Relaxed structures from a DFT study of Br on O's site at the inversion domain boundary of the type IDB* on (10-10) in ZnO (P63mc)

They can include metastable forms and reference structures, such as a clean host or a free molecule. Learned potentials proposed many of the starting structures, and made any amorphous part.

A guest at one site (BrO143Zn144, charge +1), relaxed in r2SCAN:
288
Lattice="9.7068 0 0 0 10.4233 0 0 0 33.7427" pbc="T T T"
O 3.269 3.199 0.776
O 9.67 3.199 0.776
Zn 0.005 5.188 0.842
Zn 3.228 5.188 0.842
O 3.27 8.404 0.838
O 9.669 8.404 0.838
Zn 3.289 10.363 0.821
Zn 6.47 10.39 0.849
Zn 9.65 10.363 0.821
O 6.47 3.197 0.86
Zn 6.47 5.173 0.856
O 6.47 8.413 0.861
Zn 1.616 2.387 1.322
O 1.616 5.893 1.748
Zn 1.616 7.886 1.722
O 1.616 0.5 1.759
O 4.856 0.606 1.806
O 8.083 0.606 1.806
Zn 4.85 2.582 1.784
Zn 8.089 2.582 1.784
O 4.844 5.778 1.809
O 8.095 5.778 1.809
Zn 4.865 7.755 1.784
Zn 8.074 7.755 1.784
Br 1.616 3.246 3.645
Zn 4.894 10.366 3.649
Zn 8.045 10.366 3.649
O 4.881 3.204 3.671
O 8.058 3.204 3.671
Zn 4.844 5.195 3.686
Zn 8.096 5.195 3.686
Zn 1.616 5.747 3.673
O 1.616 8.384 3.666
O 4.882 8.406 3.65
O 8.057 8.406 3.65
Zn 1.616 10.395 3.67
O 3.263 0.499 4.642
O 9.677 0.499 4.642
O 6.47 0.61 4.627
Zn 6.47 2.583 4.629
O 6.47 5.792 4.62
O 3.276 5.905 4.644
O 9.663 5.905 4.644
Zn 6.47 7.762 4.62
Zn 3.286 7.897 4.645
Zn 9.653 7.897 4.645
Zn 3.578 2.393 4.841
Zn 9.361 2.393 4.841
O 3.276 3.226 6.548
O 6.47 3.22 6.492
O 9.664 3.226 6.548
Zn 3.245 5.219 6.505
Zn 6.47 5.208 6.512
Zn 9.694 5.218 6.505
O 3.237 8.425 6.523
O 6.47 8.431 6.474
O 9.703 8.425 6.523
Zn 6.47 10.413 6.52
Zn 3.236 10.387 6.581
Zn 9.704 10.387 6.581
O 1.617 0.623 7.419
O 4.86 0.614 7.428
O 8.079 0.614 7.428
Zn 1.617 2.65 7.427
O 1.617 5.776 7.411
O 4.858 5.8 7.425
O 8.082 5.8 7.425
Zn 1.617 7.803 7.422
Zn 4.87 7.826 7.425
Zn 8.07 7.826 7.425
Zn 4.894 2.65 7.5
Zn 8.046 2.65 7.5
Zn 4.857 0.625 9.418
Zn 8.085 0.624 9.418
Zn 1.618 0.653 9.409
O 1.618 2.677 9.38
O 4.863 2.654 9.429
O 8.079 2.654 9.429
Zn 1.618 5.833 9.399
Zn 4.854 5.849 9.409
Zn 8.088 5.849 9.409
O 1.618 7.859 9.372
O 4.856 7.876 9.376
O 8.087 7.876 9.376
O 0.005 0.029 10.295
O 3.23 0.029 10.295
O 6.471 0.024 10.31
Zn 0.004 3.269 10.318
Zn 3.231 3.269 10.318
O 3.237 5.244 10.299
O 6.471 5.249 10.306
O 9.705 5.244 10.299
Zn 0.004 8.472 10.295
Zn 3.231 8.472 10.295
Zn 6.471 8.469 10.308
Zn 6.471 3.275 10.352
Zn 0.001 0.661 12.183
Zn 3.235 0.661 12.183
Zn 6.472 0.661 12.193
O 0.003 2.634 12.173
O 3.234 2.634 12.173
O 6.472 2.633 12.197
Zn 0.001 5.879 12.183
Zn 3.235 5.879 12.183
Zn 6.472 5.878 12.193
O 6.472 7.849 12.169
O 0.001 7.851 12.158
O 3.236 7.851 12.158
O 1.618 0.027 13.092
O 4.85 0.027 13.094
O 8.093 0.027 13.094
Zn 1.618 3.264 13.112
Zn 4.847 3.263 13.117
Zn 8.096 3.263 13.117
O 1.618 5.24 13.091
O 4.851 5.24 13.093
O 8.092 5.24 13.093
Zn 1.618 8.474 13.1
Zn 4.851 8.474 13.103
Zn 8.092 8.474 13.103
Zn 1.619 0.654 14.969
Zn 4.853 0.654 14.971
Zn 8.091 0.654 14.971
O 1.619 2.63 14.966
O 4.852 2.63 14.97
O 8.092 2.63 14.97
Zn 1.619 5.867 14.969
Zn 4.853 5.867 14.971
Zn 8.091 5.867 14.971
O 1.619 7.843 14.957
O 4.853 7.843 14.959
O 8.091 7.843 14.959
O 0.002 0.024 15.889
O 3.235 0.024 15.889
O 6.472 0.024 15.887
Zn 0.003 3.26 15.902
Zn 3.235 3.26 15.902
Zn 6.472 3.259 15.9
O 0.002 5.236 15.888
O 3.235 5.236 15.888
O 6.472 5.236 15.887
Zn 0.002 8.471 15.895
Zn 3.235 8.471 15.895
Zn 6.472 8.471 15.894
Zn 0.001 0.654 17.76
Zn 3.236 0.654 17.76
Zn 6.472 0.654 17.759
O 0.001 2.63 17.76
O 3.236 2.63 17.76
O 6.472 2.63 17.759
Zn 0.001 5.867 17.759
Zn 3.236 5.867 17.759
Zn 6.472 5.866 17.759
O 0.001 7.843 17.755
O 3.236 7.843 17.755
O 6.472 7.843 17.755
O 1.619 0.026 18.684
O 4.855 0.026 18.683
O 8.09 0.026 18.683
Zn 1.619 3.263 18.688
Zn 4.855 3.262 18.687
Zn 8.09 3.262 18.687
O 1.619 5.239 18.683
O 4.854 5.238 18.683
O 8.09 5.238 18.683
Zn 1.619 8.474 18.685
Zn 4.855 8.474 18.685
Zn 8.09 8.474 18.685
Zn 1.619 5.872 20.55
Zn 4.854 5.872 20.55
Zn 8.09 5.872 20.55
Zn 1.619 0.66 20.551
Zn 4.854 0.66 20.55
Zn 8.09 0.66 20.55
O 1.619 2.636 20.552
O 4.854 2.636 20.552
O 8.09 2.636 20.552
O 1.619 7.849 20.551
O 4.854 7.849 20.551
O 8.09 7.849 20.551
O 0.001 0.035 21.478
O 3.237 0.035 21.478
O 6.472 0.035 21.478
Zn 0.001 3.274 21.468
Zn 3.236 3.274 21.468
Zn 6.472 3.274 21.468
O 0.001 5.247 21.477
O 3.236 5.247 21.477
O 6.472 5.247 21.476
Zn 0.001 8.485 21.469
Zn 3.236 8.485 21.469
Zn 6.472 8.486 21.469
Zn 0.001 0.663 23.347
Zn 3.236 0.663 23.347
Zn 6.472 0.663 23.348
O 0.002 2.641 23.34
O 3.235 2.641 23.34
O 6.472 2.642 23.34
Zn 0.002 5.877 23.346
Zn 3.235 5.877 23.346
Zn 6.472 5.877 23.346
O 0.001 7.854 23.342
O 3.235 7.854 23.342
O 6.472 7.855 23.342
Zn 1.618 3.248 24.24
Zn 4.853 3.249 24.234
Zn 8.091 3.249 24.234
Zn 1.618 8.458 24.244
Zn 4.853 8.458 24.241
Zn 8.09 8.458 24.241
O 1.618 0.062 24.261
O 4.854 0.062 24.259
O 8.09 0.062 24.259
O 1.618 5.275 24.26
O 4.854 5.275 24.256
O 8.09 5.275 24.256
Zn 1.617 0.028 26.22
Zn 4.851 0.027 26.217
Zn 8.091 0.027 26.217
O 1.617 3.213 26.213
O 4.849 3.213 26.207
O 8.092 3.213 26.207
Zn 1.617 5.241 26.219
Zn 4.851 5.241 26.215
Zn 8.09 5.241 26.215
O 1.617 8.424 26.218
O 4.851 8.424 26.216
O 8.09 8.424 26.216
O 0 0.627 27.138
O 3.235 0.627 27.138
O 6.471 0.626 27.131
Zn -0.001 2.605 27.104
Zn 3.235 2.605 27.104
Zn 6.47 2.604 27.088
O -0.001 5.838 27.137
O 3.235 5.838 27.137
O 6.471 5.84 27.129
Zn 0 7.817 27.113
Zn 3.235 7.817 27.113
Zn 6.471 7.818 27.106
O 3.236 3.222 28.993
O 6.47 3.227 28.97
O 9.704 3.222 28.993
Zn 3.236 5.196 28.993
Zn 6.47 5.199 28.985
Zn 9.704 5.196 28.993
O 0 8.432 29.003
O 3.233 8.432 29.003
O 6.47 8.434 28.995
Zn 3.234 10.404 28.993
Zn 6.47 10.405 28.985
Zn 9.706 10.404 28.993
O 1.617 0.61 29.933
O 4.854 0.613 29.928
O 8.086 0.613 29.928
Zn 1.617 2.586 29.891
Zn 4.864 2.589 29.882
Zn 8.076 2.589 29.882
O 1.617 5.824 29.929
O 4.855 5.827 29.928
O 8.085 5.827 29.928
Zn 1.617 7.801 29.914
Zn 4.855 7.803 29.908
Zn 8.085 7.803 29.908
O 1.616 3.205 31.781
O 4.885 3.221 31.76
O 8.054 3.221 31.76
Zn 1.616 5.186 31.779
Zn 4.864 5.197 31.78
Zn 8.076 5.197 31.78
O 1.616 8.419 31.803
O 4.857 8.422 31.793
O 8.082 8.422 31.793
Zn 1.616 10.393 31.783
Zn 4.86 10.395 31.776
Zn 8.079 10.395 31.776
Zn 3.274 2.581 32.621
Zn 9.665 2.581 32.621
O 3.237 0.606 32.725
O 6.47 0.6 32.739
O 9.702 0.606 32.725
Zn 6.47 2.577 32.72
O 3.237 5.803 32.725
O 6.47 5.817 32.748
O 9.703 5.803 32.725
Zn 3.241 7.777 32.697
Zn 6.47 7.794 32.721
Zn 9.698 7.777 32.697

A guest at one site (BrO143Zn144, charge +1), relaxed in r2SCAN:
288
Lattice="9.7068 0 0 0 10.4233 0 0 0 33.7427" pbc="T T T"
Zn 3.582 10.198 0.64
Zn 9.361 10.198 0.64
O 3.278 3.275 0.838
O 9.665 3.275 0.838
Zn 3.288 5.269 0.833
Zn 9.656 5.269 0.833
O 3.264 8.301 0.844
O 9.679 8.301 0.844
Zn 6.472 10.383 0.849
O 6.472 3.163 0.86
Zn 6.472 5.136 0.856
O 6.472 8.406 0.858
Br 1.618 0.621 1.842
O 4.885 0.581 1.814
O 8.058 0.581 1.814
Zn 4.847 2.57 1.8
Zn 8.096 2.57 1.8
Zn 1.618 3.121 1.812
O 1.618 5.759 1.818
O 4.884 5.781 1.832
O 8.06 5.781 1.832
Zn 4.895 7.74 1.836
Zn 8.049 7.74 1.836
Zn 1.618 7.77 1.817
O 4.846 3.163 3.674
O 8.097 3.163 3.674
O 1.618 3.276 3.737
Zn 4.867 5.14 3.701
Zn 8.077 5.14 3.701
O 1.618 8.311 3.726
O 4.858 8.413 3.676
O 8.086 8.413 3.676
Zn 4.852 10.391 3.704
Zn 8.091 10.391 3.704
Zn 1.618 5.269 3.764
Zn 1.618 10.199 4.171
O 6.472 0.584 4.623
Zn 0.006 2.571 4.637
Zn 3.23 2.571 4.637
Zn 6.472 2.557 4.623
O 3.272 5.79 4.646
O 6.472 5.799 4.622
O 9.671 5.79 4.646
Zn 6.472 7.773 4.625
O 3.272 0.587 4.711
O 9.671 0.587 4.711
Zn 3.291 7.746 4.654
Zn 9.653 7.746 4.654
O 3.239 3.204 6.498
O 6.472 3.217 6.474
O 9.704 3.204 6.497
Zn 3.243 5.181 6.544
Zn 6.472 5.198 6.518
Zn 9.701 5.181 6.544
O 3.24 8.432 6.492
O 6.472 8.424 6.477
O 9.704 8.432 6.492
Zn 6.472 10.405 6.517
Zn 3.275 10.408 6.622
Zn 9.669 10.408 6.622
O 1.618 0.587 7.439
Zn 1.618 2.623 7.423
Zn 4.866 2.631 7.424
Zn 8.077 2.631 7.424
O 1.618 5.804 7.414
O 4.859 5.804 7.424
O 8.084 5.804 7.424
Zn 1.618 7.829 7.413
Zn 4.863 7.829 7.419
Zn 8.08 7.829 7.419
O 4.889 0.603 7.457
O 8.055 0.603 7.457
Zn 1.618 0.654 9.425
Zn 4.865 0.66 9.434
Zn 8.078 0.66 9.434
O 1.618 2.676 9.376
O 4.856 2.684 9.379
O 8.087 2.684 9.379
Zn 1.618 5.86 9.4
Zn 4.856 5.857 9.405
Zn 8.087 5.857 9.405
O 1.618 7.887 9.366
O 4.855 7.885 9.371
O 8.087 7.885 9.371
O 3.239 0.043 10.303
O 6.471 0.04 10.324
O 9.704 0.043 10.303
Zn 0 3.281 10.297
Zn 3.235 3.281 10.297
Zn 6.471 3.284 10.305
O 0.001 5.258 10.295
O 3.234 5.258 10.295
O 6.471 5.259 10.303
Zn 0 8.487 10.29
Zn 3.236 8.487 10.29
Zn 6.471 8.486 10.297
Zn 0 0.677 12.184
Zn 3.236 0.677 12.184
Zn 6.471 0.679 12.199
O 0 2.65 12.159
O 3.236 2.65 12.159
O 6.471 2.651 12.165
Zn 0 5.89 12.177
Zn 3.235 5.89 12.177
Zn 6.471 5.89 12.184
O 0 7.863 12.154
O 3.236 7.863 12.154
O 6.471 7.862 12.161
O 1.618 0.04 13.09
O 4.85 0.04 13.097
O 8.092 0.04 13.097
Zn 1.618 3.276 13.096
Zn 4.851 3.277 13.099
Zn 8.091 3.277 13.099
O 1.618 5.253 13.087
O 4.851 5.253 13.089
O 8.091 5.253 13.089
Zn 1.618 8.487 13.093
Zn 4.852 8.486 13.095
Zn 8.09 8.486 13.095
Zn 1.618 0.667 14.964
Zn 4.852 0.667 14.969
Zn 8.09 0.667 14.969
O 1.618 2.643 14.954
O 4.853 2.643 14.957
O 8.089 2.643 14.957
Zn 1.618 5.879 14.961
Zn 4.853 5.879 14.963
Zn 8.09 5.879 14.963
O 1.618 7.854 14.952
O 4.853 7.854 14.954
O 8.089 7.854 14.954
O 0.001 0.035 15.886
O 3.234 0.035 15.886
O 6.471 0.035 15.885
Zn 0.001 3.271 15.889
Zn 3.235 3.271 15.889
Zn 6.471 3.271 15.889
O 0.001 5.247 15.883
O 3.235 5.247 15.883
O 6.471 5.248 15.883
Zn 0.001 8.482 15.887
Zn 3.235 8.482 15.887
Zn 6.471 8.482 15.887
O 0 7.852 17.75
O 3.235 7.852 17.75
O 6.471 7.852 17.75
Zn 0 0.665 17.753
Zn 3.235 0.665 17.753
Zn 6.471 0.665 17.753
O 0 2.641 17.751
O 3.235 2.641 17.751
O 6.471 2.641 17.751
Zn 0 5.876 17.752
Zn 3.235 5.876 17.752
Zn 6.471 5.876 17.752
O 1.618 0.035 18.678
O 4.853 0.035 18.678
O 8.089 0.035 18.678
Zn 1.618 3.272 18.678
Zn 4.853 3.272 18.678
Zn 8.089 3.272 18.678
O 1.618 5.248 18.678
O 4.853 5.248 18.678
O 8.089 5.248 18.678
Zn 1.618 8.483 18.677
Zn 4.853 8.483 18.677
Zn 8.089 8.483 18.677
Zn 1.618 0.668 20.541
Zn 4.853 0.668 20.542
Zn 8.089 0.668 20.542
O 1.618 2.645 20.546
O 4.853 2.644 20.546
O 8.089 2.644 20.546
Zn 1.618 5.879 20.543
Zn 4.853 5.879 20.543
Zn 8.089 5.879 20.543
O 1.618 7.856 20.545
O 4.853 7.856 20.545
O 8.089 7.856 20.545
O 0 0.041 21.469
O 3.235 0.041 21.469
O 6.471 0.041 21.47
Zn 0 3.281 21.461
Zn 3.235 3.281 21.461
Zn 6.471 3.28 21.462
O 0 5.253 21.473
O 3.235 5.253 21.473
O 6.471 5.253 21.473
Zn 0 8.492 21.46
Zn 3.235 8.492 21.46
Zn 6.471 8.492 21.46
Zn 0.002 0.67 23.335
Zn 3.234 0.67 23.335
Zn 6.471 0.67 23.337
O 0.001 2.648 23.337
O 3.234 2.648 23.337
O 6.471 2.648 23.339
Zn 0.001 5.88 23.34
Zn 3.235 5.88 23.34
Zn 6.471 5.88 23.34
O 0.001 7.858 23.335
O 3.235 7.858 23.335
O 6.471 7.858 23.336
O 1.618 0.065 24.249
O 4.851 0.064 24.244
O 8.091 0.064 24.244
Zn 1.618 3.253 24.237
Zn 4.852 3.253 24.234
Zn 8.09 3.253 24.234
Zn 1.618 8.461 24.234
Zn 4.853 8.462 24.231
Zn 8.09 8.462 24.231
O 1.618 5.28 24.258
O 4.853 5.279 24.255
O 8.09 5.279 24.255
Zn 1.618 0.033 26.204
Zn 4.847 0.034 26.198
Zn 8.096 0.034 26.198
O 1.618 3.216 26.213
O 4.85 3.216 26.211
O 8.093 3.216 26.211
Zn 1.618 5.244 26.215
Zn 4.851 5.244 26.211
Zn 8.092 5.244 26.211
O 1.618 8.426 26.212
O 4.852 8.428 26.209
O 8.092 8.428 26.209
O 0.003 0.629 27.126
O 3.234 0.629 27.126
O 6.472 0.632 27.1
Zn 0.002 2.608 27.107
Zn 3.235 2.608 27.107
Zn 6.472 2.611 27.096
O 0 5.839 27.138
O 3.236 5.839 27.138
O 6.472 5.839 27.129
Zn 0 7.818 27.103
Zn 3.236 7.818 27.103
Zn 6.472 7.816 27.093
Zn 6.472 10.395 28.937
O 0.005 3.217 29.001
O 3.232 3.217 29.001
O 6.472 3.219 28.989
Zn 0.001 5.189 28.989
Zn 3.235 5.189 28.989
Zn 6.472 5.19 28.978
O -0.001 8.425 29
O 3.237 8.425 29
O 6.472 8.424 28.99
Zn 0.007 10.398 28.973
Zn 3.23 10.398 28.973
O 1.618 0.601 29.923
O 4.863 0.611 29.88
O 8.08 0.611 29.88
Zn 1.618 2.578 29.912
Zn 4.856 2.589 29.899
Zn 8.087 2.589 29.899
O 1.618 5.814 29.934
O 4.857 5.812 29.929
O 8.086 5.812 29.929
Zn 1.618 7.791 29.903
Zn 4.858 7.786 29.9
Zn 8.085 7.786 29.9
Zn 4.895 10.384 31.702
Zn 8.048 10.384 31.702
O 1.618 3.168 31.811
O 4.86 3.186 31.791
O 8.083 3.185 31.791
Zn 1.618 5.143 31.773
Zn 4.869 5.159 31.774
Zn 8.074 5.159 31.774
O 1.618 8.42 31.795
O 4.862 8.41 31.792
O 8.081 8.41 31.792
Zn 1.618 10.395 31.772
O 3.277 0.585 32.671
O 6.472 0.576 32.727
O 9.666 0.585 32.671
Zn 3.247 2.575 32.73
Zn 6.472 2.561 32.72
Zn 9.696 2.575 32.73
O 3.238 5.787 32.701
O 6.472 5.79 32.746
O 9.705 5.787 32.701
Zn 0.001 7.746 32.664
Zn 3.236 7.746 32.664
Zn 6.472 7.765 32.723

A guest at one site (BrO143Zn144, charge +1), relaxed in r2SCAN:
288
Lattice="9.7068 0 0 0 10.4233 0 0 0 33.7427" pbc="T T T"
Br -0.001 3.233 0.843
Zn 3.276 10.352 0.846
Zn 6.429 10.352 0.846
O 3.266 3.191 0.869
O 6.439 3.191 0.869
Zn 3.228 5.181 0.882
Zn 6.477 5.181 0.882
Zn -0.001 5.734 0.871
O 3.264 8.392 0.851
O 6.44 8.392 0.851
O 9.706 8.37 0.866
Zn 9.706 10.381 0.866
O 1.645 0.489 1.839
O 8.06 0.489 1.839
O 4.852 0.595 1.825
Zn 4.852 2.572 1.835
O 4.852 5.776 1.823
O 1.659 5.887 1.844
O 8.045 5.887 1.844
Zn 4.852 7.748 1.827
Zn 1.669 7.881 1.85
Zn 8.036 7.881 1.85
Zn 1.963 2.386 2.043
Zn 7.742 2.386 2.043
O 4.853 3.192 3.699
Zn 1.629 5.191 3.697
Zn 4.853 5.177 3.707
Zn 8.077 5.191 3.697
O 1.619 8.403 3.725
O 4.853 8.406 3.679
O 8.086 8.403 3.725
Zn 4.853 10.382 3.704
O 1.659 3.201 3.754
O 8.047 3.2 3.754
Zn 1.617 10.362 3.765
Zn 8.088 10.362 3.765
O -0.001 0.614 4.63
O 3.244 0.604 4.634
O 6.462 0.604 4.634
Zn -0.001 2.586 4.646
O -0.001 5.785 4.613
O 3.241 5.803 4.633
O 6.465 5.803 4.632
Zn -0.001 7.757 4.647
Zn 3.251 7.774 4.646
Zn 6.455 7.774 4.646
Zn 3.276 2.574 4.718
Zn 6.429 2.574 4.718
O 0 3.227 6.496
O 3.244 3.238 6.54
O 6.462 3.238 6.54
Zn 0 5.206 6.521
Zn 3.237 5.218 6.533
Zn 6.47 5.218 6.533
O 0 8.44 6.487
O 3.239 8.438 6.492
O 6.467 8.438 6.492
Zn 0 10.419 6.532
Zn 3.241 10.415 6.537
Zn 6.466 10.415 6.537
O 1.619 0.606 7.417
O 4.853 0.608 7.429
O 8.087 0.606 7.417
Zn 1.611 2.636 7.432
Zn 8.096 2.636 7.432
O 1.613 5.82 7.413
O 4.853 5.823 7.425
O 8.093 5.82 7.413
Zn 1.617 7.849 7.416
Zn 4.853 7.849 7.427
Zn 8.089 7.849 7.416
Zn 4.853 2.639 7.469
Zn 1.618 0.643 9.401
Zn 4.854 0.636 9.413
Zn 8.089 0.643 9.401
O 1.617 2.669 9.383
O 4.854 2.662 9.411
O 8.091 2.669 9.383
Zn 1.617 5.859 9.395
Zn 4.854 5.859 9.405
Zn 8.091 5.859 9.395
O 1.618 7.885 9.369
O 4.854 7.886 9.379
O 8.09 7.885 9.369
O 0 0.039 10.293
O 3.232 0.037 10.298
O 6.476 0.037 10.298
Zn 0.001 3.275 10.301
Zn 3.23 3.276 10.306
Zn 6.478 3.276 10.306
O 0.001 5.253 10.291
O 3.233 5.253 10.292
O 6.475 5.253 10.292
Zn 0.001 8.485 10.292
Zn 3.233 8.483 10.296
Zn 6.475 8.483 10.296
Zn 0.001 0.671 12.173
Zn 3.235 0.672 12.177
Zn 6.473 0.672 12.177
O 0.001 2.644 12.162
O 3.234 2.644 12.167
O 6.474 2.645 12.167
Zn 0.001 5.885 12.172
Zn 3.235 5.883 12.174
Zn 6.473 5.883 12.174
O 0.001 7.857 12.155
O 3.236 7.856 12.159
O 6.473 7.856 12.159
O 1.617 0.035 13.087
O 4.854 0.035 13.086
O 8.091 0.035 13.087
Zn 1.617 3.271 13.098
Zn 4.854 3.27 13.096
Zn 8.092 3.271 13.098
O 1.617 5.248 13.085
O 4.854 5.247 13.084
O 8.091 5.248 13.085
Zn 1.618 8.482 13.093
Zn 4.854 8.482 13.092
Zn 8.091 8.482 13.093
Zn 1.618 0.661 14.959
Zn 4.854 0.661 14.959
Zn 8.09 0.661 14.959
O 1.618 2.637 14.956
O 4.854 2.637 14.955
O 8.09 2.637 14.956
Zn 1.619 5.874 14.958
Zn 4.854 5.874 14.957
Zn 8.09 5.874 14.958
O 1.618 7.85 14.953
O 4.854 7.849 14.952
O 8.09 7.85 14.953
O 0.001 0.03 15.882
O 3.237 0.03 15.881
O 6.472 0.03 15.881
Zn 0.001 3.267 15.886
Zn 3.237 3.266 15.885
Zn 6.472 3.266 15.885
O 0.001 5.243 15.88
O 3.237 5.243 15.88
O 6.472 5.243 15.88
Zn 0.001 8.478 15.884
Zn 3.237 8.478 15.884
Zn 6.472 8.478 15.884
Zn 0.001 0.66 17.748
Zn 3.236 0.66 17.748
Zn 6.472 0.66 17.748
O 0.001 2.636 17.749
O 3.236 2.637 17.748
O 6.472 2.637 17.748
Zn 0.001 5.873 17.747
Zn 3.236 5.872 17.747
Zn 6.472 5.872 17.747
O 0.001 7.849 17.748
O 3.236 7.849 17.748
O 6.472 7.849 17.748
O 1.619 0.032 18.677
O 4.854 0.032 18.676
O 8.09 0.032 18.677
Zn 1.618 3.268 18.672
Zn 4.854 3.268 18.672
Zn 8.09 3.268 18.672
O 1.619 5.244 18.675
O 4.854 5.244 18.675
O 8.09 5.244 18.675
Zn 1.619 8.48 18.673
Zn 4.854 8.48 18.673
Zn 8.09 8.48 18.673
Zn 1.617 0.665 20.539
Zn 4.854 0.665 20.539
Zn 8.09 0.665 20.539
O 1.617 2.642 20.541
O 4.854 2.642 20.541
O 8.091 2.642 20.541
Zn 1.617 5.878 20.537
Zn 4.854 5.878 20.538
Zn 8.091 5.878 20.538
O 1.617 7.854 20.543
O 4.854 7.854 20.544
O 8.09 7.854 20.543
O 0 0.04 21.473
O 3.236 0.041 21.471
O 6.472 0.041 21.471
Zn 0 3.279 21.456
Zn 3.235 3.28 21.451
Zn 6.473 3.28 21.451
O 0 5.252 21.472
O 3.235 5.252 21.468
O 6.472 5.252 21.468
Zn 0 8.491 21.459
Zn 3.235 8.491 21.456
Zn 6.472 8.491 21.456
Zn 0 0.668 23.34
Zn 3.234 0.668 23.337
Zn 6.473 0.668 23.337
O 0 2.646 23.332
O 3.232 2.646 23.326
O 6.474 2.646 23.326
Zn 0 5.881 23.337
Zn 3.233 5.883 23.333
Zn 6.474 5.883 23.333
O 0 7.859 23.336
O 3.233 7.861 23.334
O 6.473 7.861 23.334
Zn 1.618 3.255 24.224
Zn 4.853 3.259 24.206
Zn 8.089 3.255 24.224
O 4.853 5.284 24.245
Zn 1.617 8.463 24.233
Zn 4.853 8.462 24.226
Zn 8.09 8.463 24.233
O 1.618 0.067 24.257
O 4.853 0.066 24.251
O 8.089 0.067 24.257
O 1.618 5.28 24.254
O 8.089 5.28 24.254
Zn 1.617 0.025 26.213
Zn 4.852 0.024 26.206
Zn 8.088 0.025 26.213
O 1.618 3.21 26.202
O 4.852 3.213 26.179
O 8.087 3.21 26.202
Zn 1.618 5.24 26.21
Zn 4.852 5.24 26.2
Zn 8.086 5.24 26.21
O 1.616 8.421 26.212
O 4.852 8.422 26.204
O 8.089 8.421 26.212
O 3.236 0.621 27.133
O 6.468 0.621 27.133
O 9.706 0.619 27.138
Zn 3.245 2.599 27.071
Zn 6.459 2.599 27.071
Zn 9.706 2.597 27.08
O 3.238 5.835 27.13
O 6.467 5.835 27.13
O 9.706 5.832 27.133
Zn 3.237 7.813 27.097
Zn 6.467 7.813 27.097
Zn 9.706 7.811 27.103
O 3.268 3.22 28.958
O 6.436 3.22 28.958
O 9.705 3.204 28.98
Zn 3.246 5.193 28.984
Zn 6.458 5.193 28.984
Zn 9.705 5.181 28.983
O 3.239 8.42 28.993
O 6.465 8.42 28.993
O 9.705 8.417 29.003
Zn 3.243 10.39 28.981
Zn 6.461 10.39 28.981
Zn 9.705 10.388 28.988
Zn 1.656 2.578 29.817
Zn 8.047 2.578 29.817
O 1.62 0.603 29.924
O 4.852 0.597 29.938
O 8.084 0.603 29.924
Zn 4.852 2.575 29.915
O 1.619 5.8 29.924
O 4.852 5.814 29.947
O 8.085 5.8 29.924
Zn 1.624 7.774 29.893
Zn 4.852 7.792 29.918
Zn 8.08 7.774 29.893
O 1.652 3.192 31.717
O 8.052 3.192 31.717
O 4.852 3.19 31.8
Zn 1.61 5.18 31.783
Zn 4.852 5.165 31.797
Zn 8.094 5.18 31.784
O 1.653 8.396 31.779
O 4.852 8.405 31.803
O 8.051 8.396 31.779
Zn 1.672 10.355 31.763
Zn 4.852 10.383 31.791
Zn 8.032 10.355 31.763
Zn 9.705 2.38 32.261
O 9.705 0.492 32.7
O 3.238 0.596 32.747
O 6.466 0.596 32.747
Zn 3.233 2.574 32.724
Zn 6.471 2.574 32.725
O 9.705 5.884 32.689
Zn 3.247 7.747 32.727
Zn 6.457 7.747 32.727
Zn 9.705 7.877 32.664
O 3.226 5.77 32.751
O 6.478 5.77 32.751
